Relaxed structures from a DFT study of amorphous NbN

They can include metastable forms and reference structures, such as a clean host or a free molecule. Learned potentials proposed many of the starting structures, and made any amorphous part.

A host's cell (56 N and 56 Nb atoms), relaxed in r2SCAN with forces of up to 0.25 eV/Å left:
112
Lattice="10.9932 -0.1077 -0.0193 -0.1068 10.8595 -0.0556 -0.0187 -0.0556 10.9937" pbc="T T T"
Nb 8.678 3.634 0.334
N 1.348 5.158 0.332
N 1.756 8.277 0.421
N 7.663 9.974 0.37
N 10.558 10.146 0.429
Nb 5.668 3.118 0.739
N 8.075 5.702 0.658
N 5.731 7.928 0.745
N 9.115 1.674 1.009
Nb 10.672 8.162 1.016
N 3.387 3.249 1.084
N 5.884 1.02 1.2
N 3.784 10.11 1.536
N 5.341 5.134 1.619
Nb 5.969 9.858 1.732
Nb 1.449 10.491 1.652
N 0.785 1.561 1.836
N 10.012 4.336 1.813
Nb 1.991 6.568 1.807
Nb 0.83 3.625 1.867
Nb 9.041 10.685 1.882
N 7.299 3.247 2.117
Nb 3.952 1.409 2.198
Nb 9.107 6.194 2.286
Nb 4.877 7.027 2.432
N 9.09 8.501 2.38
N 0.086 7.068 2.688
Nb 3.718 4.364 2.783
N 3.059 7.784 3.092
Nb 9.113 3.073 3.224
N 7.396 10.599 3.178
Nb 6.546 1.673 3.308
Nb 6.519 4.639 3.43
N 1.793 5.119 3.396
N 7.503 6.46 3.55
N 5.635 8.603 3.599
N 3.064 2.473 3.726
N 1.678 10.273 3.732
Nb 3.703 9.609 3.839
N 4.857 0.465 3.921
Nb 0.398 1.115 3.937
N 0.153 3.134 3.89
Nb 7.726 8.547 3.924
Nb 10.724 8.868 3.877
N 4.805 5.758 4.148
Nb 0.096 6.111 4.633
N 5.805 3.154 4.695
Nb 2.867 6.587 4.726
Nb 8.782 0.303 4.838
Nb 1.946 3.625 4.947
N 9.494 7.573 5.003
N 1.185 7.778 5.337
Nb 4.483 1.781 5.417
Nb 8.306 5.811 5.413
N 10.582 10.394 5.373
Nb 10.173 2.982 5.772
Nb 5.398 8.241 5.845
N 7.243 9.43 5.835
Nb 1.789 10.571 5.82
Nb 4.948 4.773 5.941
N 1.047 1.775 5.981
Nb 7.277 2.656 6.106
N 3.66 9.453 6.051
N 0.64 4.696 6.184
N 3.444 3.409 6.524
N 6.502 6.356 6.538
N 3.702 6.575 6.59
N 8.965 1.397 6.692
Nb 10.638 8.002 6.745
N 8.668 4.151 6.766
N 5.887 1.194 6.882
Nb 10.645 0.223 7.489
Nb 7.695 7.997 7.546
Nb 2.273 2.129 7.645
Nb 2.276 5.081 7.628
Nb 10.346 5.271 7.606
Nb 2.495 8.118 7.578
N 1.027 9.597 7.572
Nb 7.544 -0.022 7.655
N 9.251 9.407 7.654
Nb 4.463 10.611 7.677
N 0.939 6.778 7.784
N 5.556 8.632 7.889
Nb 7.213 4.903 8.178
Nb 5.021 6.599 8.291
Nb 9.085 2.535 8.579
N 0.273 1.995 8.722
N 3.772 1.334 8.844
Nb 5.693 2.352 8.868
N 3.223 9.393 9.117
N 2.507 3.74 9.192
N 3.123 6.524 9.215
N 7.067 6.824 9.208
N 6.082 0.042 9.307
N 8.979 0.614 9.286
N 9.179 4.461 9.412
Nb 1.197 9.557 9.712
Nb 0.492 3.936 9.783
N 5.519 4.336 9.763
N 10.558 7.988 9.792
Nb 9.172 9.523 9.796
Nb 1.101 6.708 9.875
Nb 6.421 8.843 9.933
Nb 9.022 6.531 10.019
Nb 2.765 2.131 10.507
Nb 4.33 -0.053 10.569
N 1.918 0.36 10.718
Nb 7.466 1.091 10.688
Nb 10.832 1.172 10.734
Nb 3.531 4.967 10.798
Nb 3.746 7.911 10.791
Nb 6.231 5.964 10.931

A host's cell (56 N and 56 Nb atoms), relaxed in r2SCAN with forces of up to 0.26 eV/Å left:
112
Lattice="10.9919 0.13 0.4587 0.132 10.9879 0.2553 0.4631 0.2514 11.1329" pbc="T T T"
Nb 0.553 3.496 0.29
N 4.037 0.099 0.394
N 5.291 3.261 0.429
N 1.462 5.396 0.452
Nb 3.917 7.313 0.626
N 10.11 8.466 0.664
Nb 3.409 4.449 0.764
Nb 8.565 10.115 0.805
N 2.39 2.642 0.906
Nb 10.388 0.953 1.199
Nb 5.755 9.743 1.156
N 2.04 8.039 1.302
N 5.099 5.771 1.38
N 8.332 5.757 1.439
N 8.317 1.033 1.47
Nb 6.667 4.355 1.725
Nb 4.491 1.805 1.797
Nb 0.314 9.187 1.866
Nb 3.093 9.732 2.033
N 7.502 8.666 2.051
N 10.711 2.836 2.409
Nb 1.191 5.997 2.439
N 4.684 8.339 2.399
N 5.811 0.309 2.536
Nb 6.388 6.995 2.522
Nb 9.242 7.525 2.535
N 2.931 0.985 2.833
Nb 9.42 4.523 2.825
Nb 1.75 2.887 2.987
Nb 7.202 1.881 3.206
N 11.098 11.097 3.3
N 5.784 3.532 3.544
Nb 4.012 5.036 3.561
Nb 7.282 9.961 3.657
Nb 1.504 0.11 3.944
N 10.774 7.947 3.916
Nb 9.985 1.727 3.98
N 8.311 6.342 4.04
N 2.545 6.503 3.981
N 8.411 0.389 4.175
N 3.07 9.608 4.193
N 11.106 4.975 4.314
N 5.581 6.282 4.387
N 8.546 3.179 4.544
Nb 4.17 7.881 4.537
Nb 4.579 11.072 4.462
N 2.829 3.746 4.565
Nb 7.168 4.737 4.605
Nb 1.467 8.23 4.717
N 0.622 1.992 4.797
N 5.78 9.429 4.904
Nb 10.026 9.9 4.867
N 6.047 1.135 5.182
Nb 4.795 2.747 5.271
N 8.453 8.765 5.332
Nb 9.681 7.006 5.536
Nb 6.758 7.653 5.553
N 3.34 1.042 5.737
Nb 10.263 3.878 5.724
N 0.855 9.969 5.749
Nb 2.148 5.518 5.906
Nb 7.923 1.36 6.042
Nb 2.071 2.62 6.188
N 0.553 6.868 6.156
N 4.817 7.714 6.466
Nb 5.01 5.546 6.576
Nb 10.694 0.697 6.79
N 9.083 5.251 6.775
N 3.977 3.627 6.935
N 0.726 4.111 6.877
Nb 5.917 9.996 6.951
N 9.389 2.289 7.406
Nb 0.555 8.663 7.373
Nb 8.759 9.267 7.448
N 3.132 6.099 7.558
N 6.94 8.264 7.62
N 1.239 1.366 7.664
N 7.473 11.019 7.716
Nb 3.504 8.136 7.94
Nb 3.36 11.173 7.924
Nb 7.831 6.372 7.95
N 6.252 4.967 8.199
Nb 7.928 3.556 8.257
Nb 10.719 5.872 8.257
N 2.035 9.673 8.505
Nb 4.955 3.294 8.649
N 10.154 10.297 8.659
N 4.845 9.763 8.76
Nb 10.873 3.001 8.927
Nb 8.562 0.864 9.026
N 3.78 1.564 9.068
N 0.493 7.304 9.083
N 6.674 2.055 9.258
Nb 2.335 5.803 9.446
Nb 0.634 11.114 9.462
Nb 5.524 0.372 9.632
Nb 6.412 8.52 9.618
N 3.951 4.564 9.815
N 9.06 2.922 9.941
N 3.335 7.57 9.91
Nb 9.44 8.08 9.882
N 11.306 4.829 10.067
N 7.749 6.853 10.064
N 0.756 2.013 10.228
Nb 6.065 5.386 10.311
Nb 1.654 8.676 10.428
N 7.516 10.06 10.465
Nb 8.969 5.092 10.596
Nb 2.833 1.295 10.789
Nb 7.64 2.42 11.285
N 1.61 10.712 11.384
Nb 11 6.578 11.572
